Relaxed crystal structures

Ba2MgF6 (Cmce), relaxed in r2SCAN:
{"group": "Cmce", "cell": {"a": 16.479, "b": 5.689, "c": 5.688}, "sites": [["Ba", "8d", 0.3493, 0, 0], ["Mg", "4a", 0, 0, 0], ["F", "8f", 0, 0.2835, 0.2165], ["F", "8d", 0.1167, 0, 0], ["F", "8e", 0.25, 0.2489, 0.25]]}

Yb2MgF6 (P21/c), relaxed in r2SCAN:
{"group": "P2_1/c", "cell": {"a": 8.361, "b": 5.45, "c": 5.306, "beta": 108.23}, "sites": [["Yb", "4e", 0.3229, 0.005, 0.6691], ["Mg", "2a", 0, 0, 0], ["F", "4e", 0.0785, 0.6783, 0.8524], ["F", "4e", 0.2257, 0.1046, 0.0455], ["F", "4e", 0.4829, 0.7432, 0.9933]]}

Yb2MgF6 (I4/mmm), no spin, relaxed in r2SCAN:
{"group": "I4/mmm", "cell": {"a": 3.803, "c": 15.435}, "sites": [["Yb", "4e", 0, 0, 0.3399], ["Mg", "2a", 0, 0, 0], ["F", "4c", 0, 0.5, 0], ["F", "4e", 0, 0, 0.1259], ["F", "4d", 0, 0.5, 0.25]]}

Li2GeF6 (P321), relaxed in r2SCAN:
{"group": "P321", "cell": {"a": 8.37, "c": 4.567}, "sites": [["Li", "3e", 0.3662, 0, 0], ["Li", "3f", 0.7011, 0, 0.5], ["Ge", "1a", 0, 0, 0], ["Ge", "2d", "1/3", "2/3", 0.5095], ["F", "6g", 0.1085, 0.9032, 0.7784], ["F", "6g", 0.4212, 0.5499, 0.7326], ["F", "6g", 0.2376, 0.7764, 0.2871]]}

Li2GeF6 (P-31m), relaxed in r2SCAN:
{"group": "P-31m", "cell": {"a": 4.796, "c": 4.347}, "sites": [["Li", "2c", "1/3", "2/3", 0], ["Ge", "1b", 0, 0, 0.5], ["F", "6k", 0.3081, 0, 0.2604]]}

Li2PtF6 (P-31m), relaxed in r2SCAN:
{"group": "P-31m", "cell": {"a": 4.916, "c": 4.444}, "sites": [["Li", "2c", "1/3", "2/3", 0], ["Pt", "1b", 0, 0, 0.5], ["F", "6k", 0.3252, 0, 0.2493]]}

Li2TiF6 (P-31m), relaxed in r2SCAN:
{"group": "P-31m", "cell": {"a": 4.855, "c": 4.429}, "sites": [["Li", "2c", "1/3", "2/3", 0], ["Ti", "1b", 0, 0, 0.5], ["F", "6k", 0.3152, 0, 0.2538]]}

Mg2ZnF6 (P321), relaxed in r2SCAN:
{"group": "P321", "cell": {"a": 8.684, "c": 4.513}, "sites": [["Mg", "3e", 0.3537, 0, 0], ["Mg", "3f", 0.6881, 0, 0.5], ["Zn", "1a", 0, 0, 0], ["Zn", "2d", "1/3", "2/3", 0.5033], ["F", "6g", 0.1225, 0.8946, 0.7655], ["F", "6g", 0.4334, 0.5393, 0.7413], ["F", "6g", 0.2247, 0.7859, 0.2652]]}
